Relaxed crystal structures

Ti6GaC4 (Cmcm), relaxed in r2SCAN:
{"group": "Cmcm", "cell": {"a": 3.119, "b": 10.347, "c": 16.3}, "sites": [["Ti", "4a", 0, 0, 0], ["Ti", "4c", 0, 0.1413, 0.25], ["Ti", "8f", 0, 0.274, 0.5774], ["Ti", "8f", 0, 0.465, 0.1479], ["Ga", "4c", 0, 0.8398, 0.25], ["C", "8f", 0, 0.091, 0.1217], ["C", "8f", 0, 0.3613, 0.0402]]}

Ti6GaSb (Pm-3), relaxed in r2SCAN:
{"group": "Pm-3", "cell": {"a": 5.147}, "sites": [["Ti", "6f", 0.2444, 0, 0.5], ["Ga", "1a", 0, 0, 0], ["Sb", "1b", 0.5, 0.5, 0.5]]}

Ti5Zn2Ga (I4/mmm), relaxed in r2SCAN:
{"group": "I4/mmm", "cell": {"a": 3.972, "c": 16.081}, "sites": [["Ti", "2a", 0, 0, 0], ["Ti", "8g", 0, 0.5, 0.128], ["Zn", "4e", 0, 0, 0.2503], ["Ga", "2b", 0, 0, 0.5]]}

Ti5GaSb2 (I4/mcm), relaxed in r2SCAN:
{"group": "I4/mcm", "cell": {"a": 10.426, "c": 5.185}, "sites": [["Ti", "4b", 0, 0.5, 0.25], ["Ti", "16k", 0.0746, 0.2165, 0], ["Ga", "4a", 0, 0, 0.25], ["Sb", "8h", 0.1638, 0.6638, 0]]}

Ti10Ga3Sb3 (P-62m), relaxed in r2SCAN:
{"group": "P-62m", "cell": {"a": 7.812, "c": 5.31}, "sites": [["Ti", "3f", 0.2502, 0, 0], ["Ti", "3g", 0.7601, 0, 0.5], ["Ti", "4h", "1/3", "2/3", 0.2398], ["Ga", "3f", 0.6138, 0, 0], ["Sb", "3g", 0.3971, 0, 0.5]]}

Ti3Co2Ga3 (P-62m), relaxed in r2SCAN:
{"group": "P-62m", "cell": {"a": 6.646, "c": 2.973}, "sites": [["Ti", "3f", 0.4192, 0, 0], ["Co", "2d", "1/3", "2/3", 0.5], ["Ga", "3g", 0.7652, 0, 0.5]]}

TiNiGa (P-62m), relaxed in r2SCAN:
{"group": "P-62m", "cell": {"a": 6.818, "c": 3.04}, "sites": [["Ti", "3f", 0.3897, 0, 0], ["Ni", "1a", 0, 0, 0], ["Ni", "2d", "1/3", "2/3", 0.5], ["Ga", "3g", 0.7242, 0, 0.5]]}

Ti3Ni3Zn2Ga (Amm2), relaxed in r2SCAN:
{"group": "Amm2", "cell": {"a": 2.993, "b": 11.853, "c": 6.827}, "sites": [["Ti", "2a", 0, 0, 0], ["Ti", "4d", 0, 0.1976, 0.4205], ["Ni", "2a", 0, 0, 0.6123], ["Ni", "4e", 0.5, 0.1651, 0.1162], ["Zn", "4e", 0.5, 0.1395, 0.7532], ["Ga", "2b", 0.5, 0, 0.339]]}

Ti6GaSb (Pm-3), relaxed in PBEsol:
{"group": "Pm-3", "cell": {"a": 5.085}, "sites": [["Ti", "6f", 0.2439, 0, 0.5], ["Ga", "1a", 0, 0, 0], ["Sb", "1b", 0.5, 0.5, 0.5]]}
